Relaxed structures: R3m GeTe(11-20) on P42/mmc PtS(112)

3 cells of GeTe(11-20) on 2 of PtS(112), with [1-102] along [11-1]; the film is strained by +4.1% and −4.7% in the plane and +1.1% along its normal. The learned potential PET-MAD placed the film on the substrate, for up to three pairs of terminations. DFT then relaxed up to 6 Å on each side of the interface, with the rest of the substrate held and the rest of the film rigid, and the same atoms of each slab alone.

The interface (33 Ge, 48 Pt, 48 S and 33 Te atoms), relaxed in r2SCAN+rVV10:
162
Lattice="0 7.8512 0 -9.8329 0 0 0 0 57.6" pbc="T T F"
S -9.753 3.811 6.546
S -4.837 3.811 6.546
S -7.472 7.736 6.557
S -2.556 7.736 6.557
Pt -8.814 1.764 6.861
Pt -3.898 1.764 6.861
Pt -8.405 5.686 6.86
Pt -3.489 5.686 6.86
Pt -6.091 0.463 8.341
Pt -1.175 0.463 8.341
Pt -6.207 4.387 8.339
Pt -1.291 4.387 8.339
S -7.346 2.386 8.44
S -2.43 2.386 8.44
S -4.952 6.31 8.442
S -0.036 6.31 8.442
S -9.823 0.881 10.323
S -4.907 0.881 10.323
Pt -8.573 2.822 10.348
Pt -3.656 2.822 10.348
S -7.386 4.805 10.322
S -2.47 4.805 10.322
Pt -8.638 6.747 10.35
Pt -3.722 6.747 10.35
Pt -6.146 1.308 12.224
Pt -1.229 1.308 12.224
S -4.916 3.27 12.224
S 0 3.27 12.224
Pt -6.146 5.233 12.224
Pt -1.229 5.233 12.224
S -7.375 7.196 12.224
S -2.458 7.196 12.224
S -7.375 1.731 14.141
S -2.458 1.731 14.141
Pt -8.604 3.694 14.141
Pt -3.687 3.694 14.141
S -4.916 5.657 14.141
S 0 5.657 14.141
Pt -8.604 7.62 14.141
Pt -3.687 7.62 14.141
S -4.916 0.192 16.058
S 0 0.192 16.058
Pt -6.146 2.155 16.058
Pt -1.229 2.155 16.058
S -7.375 4.117 16.058
S -2.458 4.117 16.058
Pt -6.146 6.08 16.058
Pt -1.229 6.08 16.058
Pt -8.604 0.615 17.974
Pt -3.687 0.615 17.974
S -4.916 2.578 17.974
S 0 2.578 17.974
Pt -8.604 4.541 17.974
Pt -3.687 4.541 17.974
S -7.375 6.504 17.974
S -2.458 6.504 17.974
S -7.375 1.039 19.891
S -2.458 1.039 19.891
Pt -6.146 3.001 19.891
Pt -1.229 3.001 19.891
S -4.916 4.964 19.891
S 0 4.964 19.891
Pt -6.146 6.927 19.891
Pt -1.229 6.927 19.891
Pt -8.604 1.462 21.807
Pt -3.687 1.462 21.807
S -7.375 3.425 21.807
S -2.458 3.425 21.807
Pt -8.604 5.388 21.807
Pt -3.687 5.388 21.807
S -4.916 7.351 21.807
S 0 7.351 21.807
S -4.936 1.897 23.712
S 0.001 1.884 23.722
Pt -1.249 3.836 23.735
Pt -6.173 3.856 23.74
S -7.39 5.817 23.73
S -2.484 5.807 23.743
Pt -6.151 7.774 23.725
Pt -1.247 7.774 23.705
S -7.375 0.345 25.646
S -2.484 0.387 25.574
Pt -8.582 2.311 25.638
Pt -3.709 2.347 25.615
S -0.015 4.264 25.631
Pt -8.691 6.263 25.597
S -4.977 4.279 25.692
Pt -3.727 6.248 25.669
Pt -1.327 0.788 27.53
S -0.055 6.716 27.515
S -7.5 2.724 27.645
S -2.586 2.773 27.574
Pt -6.232 4.706 27.629
Pt -1.399 4.79 27.57
Pt -6.231 0.712 27.724
S -4.898 6.642 27.652
Ge -9.651 3.644 29.245
Ge -2.873 5.983 29.22
Te -7.722 5.615 29.643
Ge -5.785 1.062 30.027
Te -1.517 0.475 30.067
Te -4.46 3.382 30.068
Te -7.775 1.79 31.724
Te -4.598 6.953 31.685
Te -1.163 4.538 31.835
Ge -6.273 4.709 31.759
Ge -9.429 7.319 31.762
Ge -2.834 2.362 32.001
Te -1.202 0.422 33.948
Ge -6.156 0.852 33.921
Ge -9.445 3.561 33.928
Ge -2.839 6.077 33.935
Te -4.582 3.122 34.105
Te -7.835 5.746 34.073
Te -7.807 1.758 36.086
Ge -2.9 2.144 36.078
Te -1.252 4.375 36.086
Ge -6.177 4.761 36.078
Te -4.529 6.992 36.086
Ge -9.455 7.378 36.078
Te -1.252 0.45 38.196
Ge -6.177 0.836 38.188
Te -4.529 3.067 38.196
Ge -9.455 3.453 38.188
Te -7.807 5.684 38.196
Ge -2.9 6.07 38.188
Te -7.807 1.758 40.306
Ge -2.9 2.144 40.299
Te -1.252 4.375 40.306
Ge -6.177 4.761 40.299
Te -4.529 6.992 40.306
Ge -9.455 7.378 40.299
Te -1.252 0.45 42.416
Ge -6.177 0.836 42.409
Te -4.529 3.067 42.416
Ge -9.455 3.453 42.409
Te -7.807 5.684 42.416
Ge -2.9 6.07 42.409
Te -7.807 1.758 44.526
Ge -2.9 2.144 44.519
Te -1.252 4.375 44.526
Ge -6.177 4.761 44.519
Te -4.529 6.992 44.526
Ge -9.455 7.378 44.519
Ge -6.118 0.873 46.549
Ge -9.395 3.49 46.549
Ge -2.84 6.107 46.549
Te -1.23 0.431 46.607
Te -4.508 3.048 46.607
Te -7.785 5.665 46.607
Te -7.785 1.702 48.891
Te -1.23 4.319 48.891
Te -4.508 6.937 48.891
Ge -2.827 1.936 49.041
Ge -6.105 4.553 49.041
Ge -9.382 7.17 49.041
Ge -5.999 0.707 50.739
Ge -9.277 3.324 50.739
Ge -2.721 5.941 50.739
Te -1.221 0.353 50.963
Te -4.499 2.97 50.963
Te -7.776 5.587 50.963

The strained slab of R3m GeTe(11-20) alone (33 Ge and 33 Te atoms), relaxed in r2SCAN+rVV10:
66
Lattice="0 7.8512 0 -9.8329 0 0 0 0 34.56" pbc="T T F"
Te -1.3 0.314 6.679
Te -4.578 2.932 6.678
Te -7.855 5.549 6.678
Ge -6.077 0.715 6.877
Ge -9.354 3.332 6.878
Ge -2.8 5.949 6.877
Ge -2.896 1.917 8.587
Ge -6.173 4.534 8.587
Ge -9.45 7.151 8.587
Te -7.874 1.689 8.74
Te -1.319 4.306 8.739
Te -4.597 6.923 8.74
Te -1.321 0.4 10.962
Ge -6.204 0.863 11.05
Te -4.599 3.017 10.962
Ge -9.482 3.481 11.049
Te -7.876 5.634 10.962
Ge -2.927 6.098 11.049
Te -7.904 1.743 13.068
Ge -2.997 2.129 13.061
Te -1.349 4.361 13.068
Ge -6.274 4.746 13.061
Te -4.626 6.978 13.068
Ge -9.552 7.364 13.061
Te -1.349 0.435 15.178
Ge -6.274 0.821 15.171
Te -4.626 3.052 15.178
Ge -9.552 3.438 15.171
Te -7.904 5.669 15.178
Ge -2.997 6.055 15.171
Te -7.904 1.743 17.288
Ge -2.997 2.129 17.281
Te -1.349 4.361 17.288
Ge -6.274 4.746 17.281
Te -4.626 6.978 17.288
Ge -9.552 7.364 17.281
Te -1.349 0.435 19.399
Ge -6.274 0.821 19.391
Te -4.626 3.052 19.399
Ge -9.552 3.438 19.391
Te -7.904 5.669 19.399
Ge -2.997 6.055 19.391
Te -7.904 1.743 21.509
Ge -2.997 2.129 21.502
Te -1.349 4.361 21.509
Ge -6.274 4.746 21.502
Te -4.626 6.978 21.509
Ge -9.552 7.364 21.502
Ge -6.215 0.858 23.531
Ge -9.492 3.475 23.531
Ge -2.937 6.092 23.531
Te -1.327 0.416 23.589
Te -4.604 3.034 23.589
Te -7.882 5.651 23.589
Te -7.882 1.688 25.873
Te -1.327 4.305 25.873
Te -4.604 6.922 25.873
Ge -2.924 1.921 26.023
Ge -6.202 4.538 26.023
Ge -9.479 7.155 26.023
Ge -6.096 0.693 27.722
Ge -9.374 3.31 27.722
Ge -2.818 5.927 27.722
Te -1.318 0.338 27.945
Te -4.596 2.955 27.945
Te -7.873 5.572 27.945
